Relaxed structures: I4/mcm CuAl2(211) on F-43m AlSb(110)

3 cells of CuAl2(211) on 4 of AlSb(110), with [01-1] along [1-1-2]; the film is strained by −1.0% and −1.6% in the plane and +1.5% along its normal. The learned potential PET-MAD placed the film on the substrate, for up to three pairs of terminations. DFT then relaxed up to 6 Å on each side of the interface, with the rest of the substrate held and the rest of the film rigid, and the same atoms of each slab alone.

The strained slab of I4/mcm CuAl2(211) alone (60 Al and 30 Cu atoms), relaxed in r2SCAN+rVV10:
90
Lattice="4.3594 6.1652 0 -13.0783 6.1652 0 0 0 24" pbc="T T F"
Cu 1.046 7.061 6.787
Cu -3.311 9.117 6.787
Cu -7.675 11.169 6.786
Al 1.773 2.977 7.119
Al -2.584 5.034 7.121
Al -6.941 7.092 7.123
Al -1.445 2.4 7.295
Al -5.804 4.456 7.294
Al 2.957 5.589 7.264
Al -10.167 6.506 7.298
Al -1.401 7.645 7.265
Al -5.76 9.703 7.267
Al 0.024 5.051 7.596
Al -4.333 7.107 7.595
Al -8.699 9.162 7.597
Cu 0.535 0.937 7.799
Cu -3.823 2.993 7.8
Cu -8.18 5.049 7.799
Cu 0.201 2.972 9.066
Cu -4.157 5.028 9.066
Cu -8.518 7.083 9.064
Al 0.906 7.127 9.288
Al -3.453 9.182 9.289
Al -7.813 11.236 9.288
Al 2.229 4.418 9.598
Al -2.13 6.474 9.599
Al -6.49 8.529 9.6
Al -2.171 3.617 9.716
Al -6.53 5.672 9.716
Al -10.891 7.727 9.716
Al -0.872 0.914 10.006
Al -5.231 2.97 10.006
Al -9.59 5.025 10.006
Cu -0.142 5.032 10.209
Cu -4.501 7.087 10.209
Cu -8.861 9.142 10.21
Cu -0.49 7.051 11.435
Cu -4.85 9.107 11.435
Cu -9.209 11.162 11.434
Al 0.216 2.955 11.633
Al -4.144 5.01 11.633
Al -8.503 7.065 11.633
Al -2.829 2.306 11.96
Al -7.189 4.361 11.96
Al -11.548 6.416 11.96
Al 1.485 5.619 12.056
Al -2.875 7.674 12.056
Al -7.234 9.729 12.056
Al -1.565 4.987 12.365
Al -5.925 7.042 12.365
Al -10.284 9.097 12.365
Cu -0.856 0.879 12.576
Cu -5.216 2.934 12.576
Cu -9.575 4.989 12.576
Cu -1.204 2.922 13.774
Cu -5.564 4.977 13.774
Cu -9.923 7.032 13.774
Al -0.468 7.036 14
Al -4.827 9.091 14
Al -9.186 11.146 14
Al 0.813 4.335 14.296
Al -3.546 6.39 14.296
Al -7.906 8.445 14.296
Al 0.779 1.459 14.413
Al -3.58 3.514 14.413
Al -7.94 5.569 14.413
Al 2.126 7.006 14.705
Al -2.233 9.061 14.705
Al -6.593 11.116 14.705
Cu -1.56 4.998 14.908
Cu -5.92 7.053 14.908
Cu -10.279 9.109 14.908
Cu 2.449 4.996 16.198
Cu -1.91 7.051 16.198
Cu -6.27 9.106 16.198
Al -1.407 2.941 16.416
Al -5.766 4.996 16.416
Al -10.126 7.051 16.416
Al 0.059 5.584 16.71
Al -4.301 7.639 16.71
Al -8.66 9.694 16.71
Al -0.004 0.391 16.796
Al -4.363 2.446 16.796
Al -8.723 4.501 16.796
Al 1.246 2.954 16.878
Al -3.114 5.009 16.878
Al -7.473 7.064 16.878
Cu 1.902 7.103 17.227
Cu -2.457 9.158 17.227
Cu -6.817 11.213 17.227
